Relaxed point defects in Mg2TeSe (R3m)

Each is one defect in a periodic cell, named by the atoms that it adds and removes. Nearby atoms may have rearranged, and its site needn't be the most stable one. Unless it was free, the lattice is the bulk crystal's, which may come from another functional.

One interstitial O atom (Mg24OSe12Te12, charge -2), relaxed in r2SCAN+rVV10:
49
Lattice="-8.7358 2.5218 -7.1566 -2.1839 -8.8263 -7.1566 -10.9197 1.2609 7.1566" pbc="T T T"
Se -10.955 -6.325 -11.721
Mg -10.932 -3.829 -10.966
Te -6.663 -3.843 -8.356
Te -15.303 -3.764 -8.194
Te -10.966 -3.814 -8.174
Te -4.337 -7.281 -8.075
Te -8.471 -0.119 -8.074
Mg -13.153 -5.162 -7.188
Mg -17.486 -5.053 -7.154
Mg -10.835 -1.202 -7.248
Mg -8.759 -5.059 -7.139
Se -15.294 -1.265 -4.684
Se -10.94 -1.234 -4.662
Se -13.094 2.491 -4.664
Se -17.48 -5.076 -4.588
Se -13.087 -5.043 -4.619
Se -8.743 -5.049 -4.565
Se -19.693 -1.246 -4.59
Se -4.386 -5.189 -4.436
Se -6.686 -1.202 -4.439
Mg -4.339 -2.505 -4.265
Mg -13.096 -2.514 -3.962
Mg -15.278 1.263 -3.96
Mg -17.494 -2.53 -3.933
Mg -6.568 -6.372 -3.83
Mg -10.928 -6.312 -3.823
Mg -8.801 -2.502 -3.833
Mg -10.949 1.246 -3.763
Mg -6.598 1.275 -3.81
Mg -15.245 -6.255 -3.688
Te -12.991 -2.558 -1.242
Te -4.258 -2.462 -1.24
Te -15.261 1.379 -1.239
Te -10.957 -6.328 -1.033
Te -8.722 -2.55 -1.041
Te -11.152 1.126 -0.994
Te -6.6 1.233 -1.018
Mg -6.414 -3.707 -0.104
Mg -4.274 0.038 -0.093
Mg -10.936 -3.79 -0.001
Mg -0.098 -0.059 -0.02
Mg -8.861 0.012 -0.034
Mg -15.268 -3.115 0.252
Mg -16.879 -0.316 0.252
Mg -13.635 -0.308 0.26
O -15.253 -1.243 0.932
Se -8.726 0.011 2.536
Se -12.925 0.103 2.748
Mg -10.856 -1.247 3.47

One interstitial O atom (Mg24OSe12Te12), loosely relaxed in r2SCAN+rVV10:
49
Lattice="-8.7358 2.5218 -7.1566 -2.1839 -8.8263 -7.1566 -10.9197 1.2609 7.1566" pbc="T T T"
Se -10.923 -6.258 -11.628
Mg -10.974 -3.769 -10.814
Te -8.681 -7.357 -8.116
Te -4.466 -7.348 -8.114
Te -15.359 -3.862 -8.125
Te -10.891 -3.792 -8.001
Te -8.665 0.058 -7.973
Mg -17.544 -5.333 -7.264
O -6.548 -3.773 -7.204
Mg -8.328 -4.754 -7.072
Mg -2.282 -8.702 -7.045
Mg -13.115 -5.026 -7.026
Mg -4.844 -4.761 -7.046
Mg -6.603 -1.744 -7.035
Mg -10.893 -1.235 -7.028
Se -17.419 -5.305 -4.715
Se -15.068 -1.277 -4.728
Se -13.081 -5.071 -4.463
Se -8.685 -5.01 -4.505
Se -4.401 -5.027 -4.495
Mg -17.093 -2.798 -4.496
Se -19.675 -1.259 -4.525
Se -6.536 -1.286 -4.481
Se -13.108 2.51 -4.502
Se -10.874 -1.25 -4.449
Mg -10.86 -6.297 -3.795
Mg -4.337 -2.514 -3.776
Mg -15.267 1.182 -3.799
Mg -10.911 1.278 -3.751
Mg -6.56 1.256 -3.764
Mg -15.237 -6.378 -3.735
Mg -6.551 -6.312 -3.747
Mg -13.015 -2.552 -3.735
Mg -8.699 -2.517 -3.702
Te -18.228 -2.076 -2.202
Te -10.921 -6.326 -0.994
Te -4.289 -2.459 -1.021
Te -15.378 0.935 -1.028
Te -10.917 1.275 -0.964
Te -13.294 -2.574 -0.94
Te -8.757 -2.455 -0.915
Mg -6.474 -3.773 -0.118
Mg -10.997 -3.775 -0.01
Mg -13.061 -0.038 0.097
Mg -8.661 0.119 0.104
Mg -4.391 0.05 0.077
Se -13.029 -0.05 2.67
Se -8.688 -0.008 2.674
Mg -10.854 -1.247 3.532

One interstitial O atom (Mg24OSe12Te12, charge +2), relaxed in r2SCAN+rVV10:
49
Lattice="-8.7358 2.5218 -7.1566 -2.1839 -8.8263 -7.1566 -10.9197 1.2609 7.1566" pbc="T T T"
Se -10.909 -6.3 -11.67
Mg -10.869 -3.761 -11.11
Te -7.264 -3.14 -8.528
Te -10.021 -3.781 -8.268
Te -8.875 0.228 -8.254
Te -4.429 -7.494 -8.143
Te -15.143 -3.856 -8.079
O -6.607 -4.579 -7.373
Mg -2.211 -8.647 -7.072
Mg -17.411 -5.114 -7.107
Mg -15.329 -1.273 -7.135
Mg -10.839 -1.286 -7.08
Mg -4.717 -5.022 -7.037
Mg -6.707 -0.762 -6.966
Mg -13.245 -5.307 -6.874
Mg -8.191 -5.559 -6.766
Se -15.332 -1.263 -4.573
Se -13.087 2.472 -4.555
Se -4.363 -5.062 -4.488
Se -17.47 -5.049 -4.533
Se -10.92 -1.319 -4.537
Se -6.569 -1.257 -4.519
Se -13.028 -5.059 -4.413
Se -8.644 -5.133 -4.35
Mg -17.566 -2.499 -4.239
Mg -10.909 1.226 -3.856
Mg -15.298 1.261 -3.868
Mg -8.729 -2.558 -3.791
Mg -13.145 -2.504 -3.804
Mg -4.349 -2.516 -3.833
Mg -6.546 1.279 -3.765
Mg -10.855 -6.361 -3.71
Mg -6.452 -6.402 -3.68
Mg -15.277 -6.28 -3.737
Te -4.323 -2.72 -1.056
Te -15.332 1.19 -1.076
Te -10.854 1.215 -1.062
Te -8.804 -2.574 -1.028
Te -13.417 -2.517 -1.032
Te -6.465 1.043 -1.018
Te -10.853 -6.315 -0.945
Mg -11.112 -3.72 -0.108
Mg -4.259 -0.21 0.033
Mg -13.108 -0.005 0.025
Mg -8.706 -0.078 0.062
Se -10.984 -3.652 2.462
Se -8.727 0.007 2.607
Se -13.14 0.076 2.575
Mg -10.954 -1.148 3.26

One interstitial O atom (Mg24OSe12Te12, charge -1, atomic moments summing to 0.6 μB), loosely relaxed in r2SCAN+rVV10:
49
Lattice="-8.7358 2.5218 -7.1566 -2.1839 -8.8263 -7.1566 -10.9197 1.2609 7.1566" pbc="T T T"
Se -10.963 -6.329 -11.731
Mg -10.933 -3.84 -10.971
Te -6.639 -3.833 -8.361
Te -10.974 -3.852 -8.179
Te -15.32 -3.756 -8.204
Te -4.313 -7.224 -8.077
Te -8.415 -0.122 -8.076
Mg -10.813 -1.232 -7.264
Mg -13.201 -5.147 -7.173
Mg -8.747 -5.052 -7.133
Mg -17.502 -5.013 -7.132
Se -15.295 -1.265 -4.691
Se -10.936 -1.251 -4.684
Se -13.101 2.5 -4.683
Se -17.487 -5.08 -4.58
Se -13.088 -5.045 -4.615
Se -8.736 -5.046 -4.569
Se -19.698 -1.253 -4.579
Se -4.384 -5.19 -4.409
Se -6.689 -1.201 -4.413
Mg -4.352 -2.511 -4.216
Mg -13.099 -2.513 -4.006
Mg -15.276 1.26 -4.004
Mg -17.494 -2.533 -3.943
Mg -10.96 1.235 -3.853
Mg -6.572 -6.369 -3.839
Mg -10.915 -6.305 -3.843
Mg -8.801 -2.509 -3.842
Mg -6.609 1.278 -3.815
Mg -15.25 -6.238 -3.693
Te -12.947 -2.526 -1.244
Te -4.225 -2.443 -1.228
Te -15.206 1.401 -1.243
Te -10.965 -6.332 -1.054
Te -8.728 -2.566 -1.051
Te -11.186 1.103 -1.047
Te -6.635 1.244 -1.023
Mg -6.398 -3.695 -0.112
Mg -4.287 0.074 -0.107
Mg -10.909 -3.825 0.024
Mg -0.097 -0.056 -0.022
Mg -8.872 -0.036 -0.017
Mg -15.286 -3.115 0.299
Mg -16.892 -0.33 0.296
Mg -13.664 -0.324 0.341
O -15.271 -1.25 0.973
Se -8.729 0.01 2.54
Se -12.918 0.11 2.776
Mg -10.846 -1.259 3.464

One interstitial O atom (Mg24OSe12Te12, charge +1, atomic moments summing to 0.6 μB), loosely relaxed in r2SCAN+rVV10:
49
Lattice="-8.7358 2.5218 -7.1566 -2.1839 -8.8263 -7.1566 -10.9197 1.2609 7.1566" pbc="T T T"
Se -10.943 -6.258 -11.65
Mg -11.015 -3.754 -10.973
Te -8.664 -7.36 -8.129
Te -4.471 -7.328 -8.13
Te -15.251 -3.882 -8.086
Te -10.672 -3.743 -8.141
Te -8.645 0.092 -7.985
Mg -17.484 -5.373 -7.275
O -6.614 -3.762 -7.256
Mg -2.277 -8.668 -7.064
Mg -4.871 -4.733 -7.081
Mg -12.981 -5.052 -7.038
Mg -6.64 -1.724 -6.97
Mg -10.849 -1.194 -7.019
Mg -8.277 -4.874 -6.911
Se -17.433 -5.344 -4.72
Mg -17.247 -2.845 -4.597
Se -15.2 -1.324 -4.641
Se -13.036 -5.057 -4.485
Se -4.442 -4.997 -4.523
Se -10.9 -1.267 -4.451
Se -19.671 -1.229 -4.548
Se -13.121 2.505 -4.506
Se -8.683 -5.016 -4.408
Se -6.553 -1.295 -4.444
Mg -15.214 -6.357 -3.75
Mg -15.284 1.191 -3.814
Mg -10.929 1.27 -3.773
Mg -6.586 1.252 -3.785
Mg -10.862 -6.311 -3.748
Mg -6.535 -6.335 -3.707
Mg -13.055 -2.549 -3.725
Mg -8.722 -2.503 -3.665
Mg -4.341 -2.501 -3.741
Te -18.329 -2.021 -2.19
Te -10.866 -6.336 -0.956
Te -4.291 -2.496 -0.98
Te -15.401 0.888 -1.045
Te -10.896 1.276 -0.982
Te -13.295 -2.571 -0.932
Te -8.734 -2.452 -0.891
Mg -10.985 -3.766 -0.06
Mg -6.484 -3.792 -0.052
Mg -13.057 -0.031 0.101
Mg -4.371 0.039 0.072
Mg -8.651 0.121 0.107
Se -13.047 -0.031 2.673
Se -8.692 0.005 2.67
Mg -10.868 -1.19 3.514
